Relaxed structures from a DFT study of these cases:
- Ti (P63/mmc)
- pseudomorphic Ti on Pt(110)

They can include metastable forms and reference structures, such as a clean host or a free molecule. Learned potentials proposed many of the starting structures, and made any amorphous part.

Whole layers (Pt11Ti, net moment 1 μB), relaxed in r2SCAN+rVV10 with the first 3 atoms held:
12
Lattice="2.7759 0 0 0 3.9257 0 0 0 35.9" pbc="T T F"
Pt 0 0 2
Pt 1.388 1.963 3.388
Pt 0 0 4.776
Pt 1.387 1.963 6.179
Pt 2.774 0 7.56
Pt 1.386 1.963 8.951
Pt 2.774 0 10.35
Pt 1.386 1.963 11.751
Pt 2.774 0 13.157
Pt 1.386 1.963 14.572
Pt 2.773 0 16.111
Ti 1.384 1.963 17.116

Whole layers (Pt11Ti, net moment 0.5 μB), relaxed in PBEsol with the first 3 atoms held:
12
Lattice="2.7707 0 0 0 3.9184 0 0 0 35.8332" pbc="T T F"
Pt 0 0 1.996
Pt 1.385 1.959 3.382
Pt 0 0 4.767
Pt 1.385 1.959 6.159
Pt 0 0 7.541
Pt 1.385 1.959 8.927
Pt 0 0 10.321
Pt 1.386 1.959 11.718
Pt 0 0 13.117
Pt 1.385 1.959 14.529
Pt 0 0 16.074
Ti 1.386 1.959 17.027

Whole layers (Pt11Ti, net moment 0.5 μB), relaxed in rev-vdW-DF2 with the first 3 atoms held:
12
Lattice="2.7964 0 0 0 3.9547 0 0 0 36.1653" pbc="T T F"
Pt 0 0 2.015
Pt 1.398 1.977 3.413
Pt 0 0 4.811
Pt 1.398 1.977 6.219
Pt 2.796 0 7.613
Pt 1.397 1.977 9.013
Pt 2.795 0 10.421
Pt 1.397 1.977 11.832
Pt 2.795 0 13.244
Pt 1.396 1.977 14.672
Pt 2.796 0 16.241
Ti 1.397 1.977 17.177

Whole layers (Pt11Ti, net moment 0.6 μB), relaxed in RPBE with the first 3 atoms held:
12
Lattice="2.8235 0 0 0 3.993 0 0 0 36.5153" pbc="T T F"
Pt 0 0 2.034
Pt 1.412 1.997 3.446
Pt 0 0 4.858
Pt 1.411 1.997 6.281
Pt 2.823 0 7.687
Pt 1.411 1.997 9.1
Pt 2.822 0 10.522
Pt 1.41 1.997 11.947
Pt 2.822 0 13.374
Pt 1.41 1.997 14.821
Pt 2.821 0 16.407
Ti 1.41 1.997 17.356

Whole layers (Pt11Ti2), relaxed in PBEsol with the first 3 atoms held:
13
Lattice="2.7707 0 0 0 3.9184 0 0 0 35.8332" pbc="T T F"
Pt 0 0 1.996
Pt 1.385 1.959 3.382
Pt 0 0 4.767
Pt 1.386 1.959 6.161
Pt 0.001 0 7.539
Pt 1.387 1.959 8.925
Pt 0.003 3.918 10.32
Pt 1.389 1.959 11.706
Pt 0.004 3.918 13.126
Pt 1.389 1.958 14.519
Pt 0.004 3.917 16.042
Ti 1.389 1.958 17.177
Ti 0.004 3.917 18.653

Whole layers (Pt11Ti2, net moment 0.1 μB), relaxed in rev-vdW-DF2 with the first 3 atoms held:
13
Lattice="2.7964 0 0 0 3.9547 0 0 0 36.1653" pbc="T T F"
Pt 0 0 2.015
Pt 1.398 1.977 3.413
Pt 0 0 4.811
Pt 1.398 1.977 6.22
Pt 2.795 0 7.61
Pt 1.396 1.977 9.009
Pt 2.794 0 10.418
Pt 1.395 1.977 11.817
Pt 2.792 0 13.253
Pt 1.393 1.977 14.66
Pt 2.791 0 16.206
Ti 1.392 1.977 17.331
Ti 2.79 0 18.816

Whole layers (Pt11Ti2, net moment 0.4 μB), relaxed in RPBE with the first 3 atoms held:
13
Lattice="2.8235 0 0 0 3.993 0 0 0 36.5153" pbc="T T F"
Pt 0 0 2.034
Pt 1.412 1.997 3.446
Pt 0 0 4.858
Pt 1.412 1.997 6.282
Pt 0.001 0 7.684
Pt 1.413 1.997 9.098
Pt 0.001 0 10.521
Pt 1.413 1.997 11.933
Pt 0.001 0 13.384
Pt 1.413 1.997 14.807
Pt 0.001 0 16.376
Ti 1.414 1.997 17.501
Ti 0.002 0 19.023

Whole layers (Pt11Ti2, net moment 2.8 μB), relaxed in r2SCAN+rVV10 with the first 3 atoms held:
13
Lattice="2.7759 0 0 0 3.9257 0 0 0 35.9" pbc="T T F"
Pt 0 0 2
Pt 1.388 1.963 3.388
Pt 0 0 4.776
Pt 1.389 1.963 6.181
Pt 0.001 0 7.557
Pt 1.389 1.963 8.95
Pt 0.002 0 10.35
Pt 1.39 1.963 11.738
Pt 0.002 0 13.165
Pt 1.391 1.963 14.56
Pt 0.003 0 16.109
Ti 1.391 1.963 17.209
Ti 0.003 0 18.779

Whole layers (Pt11Ti3), relaxed in PBEsol with the first 3 atoms held:
14
Lattice="2.7707 0 0 0 3.9184 0 0 0 35.8332" pbc="T T F"
Pt 0 0 1.996
Pt 1.385 1.959 3.382
Pt 0 0 4.767
Pt 1.386 1.959 6.16
Pt 0 0 7.538
Pt 1.386 1.959 8.924
Pt 0.001 0 10.318
Pt 1.386 1.959 11.706
Pt 0.001 0 13.122
Pt 1.386 1.959 14.516
Pt 0.001 0 16.052
Ti 1.386 1.959 17.146
Ti 0 0 18.788
Ti 1.386 1.959 19.952

Whole layers (Pt11Ti3), relaxed in rev-vdW-DF2 with the first 3 atoms held:
14
Lattice="2.7964 0 0 0 3.9547 0 0 0 36.1653" pbc="T T F"
Pt 0 0 2.015
Pt 1.398 1.977 3.413
Pt 0 0 4.811
Pt 1.399 1.977 6.22
Pt 0.001 0 7.61
Pt 1.399 1.977 9.01
Pt 0.002 0 10.417
Pt 1.4 1.977 11.819
Pt 0.003 0 13.25
Pt 1.401 1.977 14.657
Pt 0.003 0 16.219
Ti 1.401 1.977 17.302
Ti 0.003 0 18.951
Ti 1.401 1.977 20.114

Whole layers (Pt11Ti3), relaxed in RPBE with the first 3 atoms held:
14
Lattice="2.8235 0 0 0 3.993 0 0 0 36.5153" pbc="T T F"
Pt 0 0 2.034
Pt 1.412 1.997 3.446
Pt 0 0 4.858
Pt 1.412 1.997 6.282
Pt 0 0 7.684
Pt 1.412 1.997 9.098
Pt 0 0 10.519
Pt 1.412 1.997 11.934
Pt 2.823 0 13.38
Pt 1.412 1.997 14.804
Pt 2.823 0 16.382
Ti 1.412 1.997 17.482
Ti 0 0 19.148
Ti 1.412 1.997 20.351

Whole layers (Pt11Ti3, net moment 6.2 μB), relaxed in r2SCAN+rVV10 with the first 3 atoms held:
14
Lattice="2.7759 0 0 0 3.9257 0 0 0 35.9" pbc="T T F"
Pt 0 0 2
Pt 1.388 1.963 3.388
Pt 0 0 4.776
Pt 1.388 1.963 6.18
Pt 0 0 7.56
Pt 1.388 1.963 8.95
Pt 0 0 10.352
Pt 1.388 1.963 11.74
Pt 0 0 13.164
Pt 1.388 1.963 14.559
Pt 0 0 16.152
Ti 1.388 1.963 17.095
Ti 1.388 0.001 18.824
Ti 1.388 1.963 20.542

Whole layers (Pt11Ti3, net moment 3.5 μB), relaxed in r2SCAN+rVV10 with the first 3 atoms held:
14
Lattice="2.7759 0 0 0 3.9257 0 0 0 35.9" pbc="T T F"
Pt 0 0 2
Pt 1.388 1.963 3.388
Pt 0 0 4.776
Pt 1.388 1.963 6.179
Pt 0 0 7.55
Pt 1.388 1.963 8.951
Pt 0 0.001 10.336
Pt 1.388 1.964 11.73
Pt 0 0.001 13.136
Pt 1.388 1.964 14.543
Pt 0 0.002 15.925
Ti 0 1.964 17.328
Ti 1.388 0.002 18.514
Ti 1.388 1.965 20.164

Whole layers (Pt11Ti3, net moment 1.3 μB), relaxed in r2SCAN+rVV10 with the first 3 atoms held:
14
Lattice="2.7759 0 0 0 3.9257 0 0 0 35.9" pbc="T T F"
Pt 0 0 2
Pt 1.388 1.963 3.388
Pt 0 0 4.776
Pt 1.388 1.963 6.178
Pt 0 0 7.549
Pt 1.388 1.963 8.953
Pt 0 0 10.331
Pt 1.388 1.963 11.734
Pt 0 3.925 13.132
Pt 1.388 1.963 14.553
Pt 0 3.925 15.941
Ti 0 1.962 17.325
Ti 0 3.925 18.959
Ti 1.388 1.963 20.092

Whole layers (Pt11Ti3, net moment 1.7 μB), relaxed in r2SCAN+rVV10 with the first 3 atoms held:
14
Lattice="2.7759 0 0 0 3.9257 0 0 0 35.9" pbc="T T F"
Pt 0 0 2
Pt 1.388 1.963 3.388
Pt 0 0 4.776
Pt 1.388 1.963 6.179
Pt 2.775 0 7.557
Pt 1.387 1.963 8.949
Pt 2.775 0 10.348
Pt 1.387 1.963 11.74
Pt 2.774 0 13.162
Pt 1.386 1.963 14.559
Pt 2.774 0 16.107
Ti 1.386 1.963 17.201
Ti 2.774 0 18.845
Ti 1.386 1.963 20.047

Whole layers (Pt11Ti, net moment 1 μB), relaxed in r2SCAN+rVV10 with the first 3 atoms held:
12
Lattice="2.7759 0 0 0 3.9257 0 0 0 35.9" pbc="T T F"
Pt 0 0 2
Pt 1.388 1.963 3.388
Pt 0 0 4.776
Pt 1.387 1.963 6.179
Pt 2.775 0 7.546
Pt 1.387 1.963 8.963
Pt 2.774 0 10.33
Pt 1.386 1.963 11.735
Pt 2.774 0 13.142
Pt 1.385 1.963 14.526
Ti 2.772 3.925 15.825
Pt 1.385 1.962 17.204

Whole layers (Pt11Ti), relaxed in PBEsol with the first 3 atoms held:
12
Lattice="2.7707 0 0 0 3.9184 0 0 0 35.8332" pbc="T T F"
Pt 0 0 1.996
Pt 1.385 1.959 3.382
Pt 0 0 4.767
Pt 1.385 1.959 6.164
Pt 2.77 0 7.531
Pt 1.384 1.959 8.941
Pt 2.769 0 10.306
Pt 1.383 1.959 11.708
Pt 2.768 0 13.111
Pt 1.383 1.959 14.489
Ti 2.768 0 15.795
Pt 1.382 1.959 17.154

Whole layers (Pt11Ti), relaxed in rev-vdW-DF2 with the first 3 atoms held:
12
Lattice="2.7964 0 0 0 3.9547 0 0 0 36.1653" pbc="T T F"
Pt 0 0 2.015
Pt 1.398 1.977 3.413
Pt 0 0 4.811
Pt 1.397 1.977 6.223
Pt 2.795 0 7.601
Pt 1.395 1.977 9.025
Pt 2.793 0 10.404
Pt 1.393 1.977 11.818
Pt 2.791 0 13.236
Pt 1.391 1.977 14.627
Ti 2.788 0 15.928
Pt 1.39 1.977 17.313

Whole layers (Pt11Ti), relaxed in RPBE with the first 3 atoms held:
12
Lattice="2.8235 0 0 0 3.993 0 0 0 36.5153" pbc="T T F"
Pt 0 0 2.034
Pt 1.412 1.997 3.446
Pt 0 0 4.858
Pt 1.41 1.997 6.285
Pt 2.821 0 7.674
Pt 1.408 1.996 9.114
Pt 2.818 0 10.505
Pt 1.405 1.996 11.933
Pt 2.816 0 13.368
Pt 1.403 1.996 14.774
Ti 2.813 0 16.079
Pt 1.401 1.996 17.492
